Relaxed point defects in Y4RhSn4 (C2/m)

Each is one defect in a periodic cell, named by the atoms that it adds and removes. Nearby atoms may have rearranged, and its site needn't be the most stable one. Unless it was free, the lattice is the bulk crystal's, which may come from another functional.

One Sn vacancy (Rh10Sn39Y40, net moment 0.5 μB), relaxed in r2SCAN:
89
Lattice="-4.9325 0 18.3036 16.1121 0 -18.2517 21.7019 11.2405 -18.2258" pbc="T T T"
Y 30.591 9.039 -29.049
Sn 28.296 6.74 -27.888
Rh 26.45 6.72 -25.768
Y 28.911 8.992 -25.711
Y 25.805 8.987 -23.716
Y 23.186 6.735 -21.45
Sn 26.257 6.751 -21.432
Y 28.777 8.99 -21.436
Sn 22.761 4.486 -19.302
Sn 22.765 8.983 -19.311
Y 25.807 9.026 -19.244
Y 17.608 4.507 -17.172
Y 28.793 9.039 -17.158
Sn 20.648 4.49 -17.13
Y 23.198 6.733 -17.147
Sn 20.653 9.006 -17.145
Y 14.62 0 -15.04
Sn 17.153 2.242 -15.012
Sn 17.14 6.815 -15.009
Y 20.209 6.754 -15
Sn 22.743 8.998 -14.987
Y 25.818 9.022 -14.962
Sn 15.222 2.228 -12.806
Sn 20.809 4.509 -12.77
Sn 15.22 6.731 -12.796
Sn 20.811 9.013 -12.78
Y 17.595 4.499 -12.748
Y 23.184 6.742 -12.722
Y 17.583 8.982 -12.663
Rh 11.418 0 -10.752
Rh 16.944 2.251 -10.706
Y 14.5 4.489 -10.749
Rh 16.976 6.775 -10.713
Y 20.09 6.751 -10.723
Rh 22.534 8.989 -10.68
Sn 12.167 2.24 -9.569
Sn 17.774 4.501 -9.61
Sn 17.757 9.001 -9.543
Sn 9.54 0 -8.626
Sn 15.116 2.255 -8.574
Sn 15.116 6.768 -8.609
Sn 20.705 8.986 -8.548
Rh 10.321 2.241 -7.486
Rh 15.928 4.521 -7.491
Rh 15.911 9 -7.46
Y 12.815 0 -7.423
Y 12.809 4.511 -7.449
Y 18.399 6.73 -7.423
Y 9.696 0 -5.468
Y 9.695 4.501 -5.48
Y 15.285 6.739 -5.454
Sn 6.47 0 -5.434
Sn 12.062 2.259 -5.403
Y 15.282 2.253 -5.439
Sn 17.645 4.493 -5.38
Sn 12.055 6.747 -5.406
Sn 17.652 8.982 -5.377
Sn 4.537 0 -3.241
Y 7.075 2.251 -3.21
Sn 10.15 2.253 -3.191
Y 12.664 4.506 -3.173
Sn 15.735 4.49 -3.154
Sn 15.74 8.987 -3.165
Sn 6.658 0 -1.091
Y 9.694 0 -1.02
Y 4.105 2.214 -1.019
Sn 12.243 2.258 -1.033
Y 9.692 4.496 -1.001
Y 15.281 6.745 -0.975
Sn 12.238 6.754 -1.025
Y 1.552 0 1.049
Y 7.091 2.201 1.067
Sn 10.131 2.234 1.132
Sn 10.126 6.75 1.148
Sn 4.682 0 1.196
Y 4.116 2.218 3.264
Sn 6.618 4.425 3.269
Y 9.687 4.487 3.278
Sn 4.796 0 5.388
Y 1.52 0 5.524
Y 7.061 2.258 5.614
Y -1.607 0 7.521
Y 3.957 2.202 7.48
Rh 6.454 4.466 7.565
Sn 1.635 0 8.668
Sn 4.594 4.472 9.668
Rh -0.185 0 10.776
Y 2.277 2.249 10.819
Y -3.451 0 15.075
